Relaxed surfaces of Co7H (R-3m)

Miller indices refer to the conventional cell with roughly a = 2.5 Å, c = 42.2 Å. A slab's termination, or an adsorbate's site, needn't be the most stable one. Unless it was free, the lattice is the bulk crystal's, which may come from another functional.

A (0001) slab (14 Co and 2 H atoms, net moment 22.4 μB), relaxed in PBEsol:
16
Lattice="2.4686 0 0 0 4.2757 0 0 0 28.1429" pbc="T T F"
H 0 0.028 7.175
Co 1.234 0.716 8.11
Co 0 2.831 8.133
Co 0 0.003 10.074
Co 1.234 2.134 10.075
Co 0 1.425 12.084
Co 1.234 3.561 12.083
Co 1.234 0.713 14.071
Co 0 2.85 14.071
Co 0 0 16.059
Co 1.234 2.139 16.06
Co 0 1.422 18.069
Co 1.234 3.566 18.068
Co 1.234 0.709 20.033
Co 0 2.87 20.01
H 0 1.397 20.968

A (0001) slab (7 Co and 1 H atoms, net moment 11.1 μB), relaxed in PBEsol with the first 3 atoms held:
8
Lattice="2.4686 0 0 -1.2343 2.1378 0 0 0 27.0492" pbc="T T F"
Co 0 1.425 12.078
Co 1.234 0.713 14.071
Co 0 0 16.065
H 0 0 7.198
Co 1.234 0.713 8.108
Co 0 0 10.091
Co 0 1.425 18.089
Co 1.234 0.713 20.019
